Relaxed surfaces of YCuO3 (Pbcm)

Miller indices refer to the conventional cell with roughly a = 3.8 Å, b = 12.2 Å, c = 5.3 Å. A slab's termination, or an adsorbate's site, needn't be the most stable one. Unless it was free, the lattice is the bulk crystal's, which may come from another functional.

A (051) slab (20 Cu, 60 O and 20 Y atoms), relaxed in r2SCAN+U:
100
Lattice="3.7504 0 0 0 29.0842 0 0 0 27.4809" pbc="T T F"
O 2.446 1.158 7.926
O 0.953 6.756 7.95
O 0.87 27.005 8.49
Cu 1.563 5.203 8.583
Y 2.864 7.974 8.739
O 2.409 3.648 8.853
O 2.738 23.908 8.929
O 0.962 9.229 9.011
Y 2.759 28.207 8.997
Cu 1.527 2.031 9.159
O 2.809 14.814 9.46
Cu 2.193 22.37 9.585
Y 0.842 25.188 9.622
O 0.865 0.432 9.677
O 2.504 6.039 9.938
O 1.478 20.721 9.863
O 0.938 11.722 10.036
Y 0.924 15.891 9.981
O 2.85 17.48 10.012
Cu 2.392 19.186 10.038
O 2.746 26.222 10.404
Cu 1.536 10.081 10.514
O 0.882 2.75 10.731
Y 2.82 12.892 10.664
O 2.447 8.457 10.949
O 1.237 23.108 10.994
Y 2.81 3.928 11.242
Cu 1.553 6.859 11.317
O 0.898 14.116 11.335
O 2.781 28.551 11.37
O 2.927 19.618 11.692
O 0.907 5.259 11.826
Y 0.867 0.751 11.946
Cu 2.107 26.967 11.899
O 2.428 10.867 11.962
O 1.016 16.515 12.198
Y 0.962 20.981 12.245
O 1.171 25.401 12.229
Cu 2.145 23.844 12.425
O 2.784 1.971 12.552
O 0.913 7.556 12.838
Cu 1.61 14.86 12.796
O 2.843 22.198 12.841
Y 2.908 17.691 12.951
O 2.508 13.271 13.074
Y 2.828 8.851 13.328
O 1.21 27.789 13.308
Cu 1.564 11.706 13.375
O 0.986 18.988 13.476
O 2.838 4.282 13.583
O 0.912 10.099 13.898
O 2.765 24.477 14.005
Cu 2.186 2.675 14.106
Y 0.922 5.53 14.153
O 2.54 15.676 14.173
O 1.242 1.11 14.407
Y 0.843 25.774 14.53
O 2.837 6.825 14.643
O 0.907 21.267 14.64
Cu 2.141 28.605 14.685
O 0.966 12.41 14.929
Cu 1.606 19.621 15.055
Y 2.789 22.484 15.236
O 2.58 18.064 15.252
O 2.734 26.95 15.283
O 1.322 3.514 15.519
Y 2.884 13.629 15.535
Cu 1.643 16.498 15.582
O 2.844 9.122 15.655
O 0.823 23.847 15.789
O 2.853 0.265 16.146
O 0.969 14.914 16.11
Cu 2.198 7.522 16.164
Y 0.94 10.453 16.239
O 1.303 5.924 16.532
O 2.513 20.357 16.487
Y 0.93 1.489 16.817
O 2.869 11.63 16.75
Cu 2.215 4.3 16.967
O 1.004 17.243 17.077
O 2.813 2.659 17.445
Cu 1.358 24.279 17.443
O 1.247 8.342 17.543
O 0.9 25.985 17.469
Y 2.826 27.574 17.5
O 2.272 22.744 17.618
O 2.886 13.949 17.804
Y 2.908 18.277 17.859
Cu 1.558 21.095 17.896
O 0.941 28.651 18.021
Cu 2.223 12.35 18.322
O 2.789 5.152 18.47
Y 0.991 15.258 18.484
O 1.341 10.733 18.628
O 1.012 19.557 18.552
Y 0.887 6.407 18.741
Cu 2.188 9.178 18.898
O 2.881 16.46 18.991
O 2.798 7.625 19.531
O 1.305 13.223 19.555
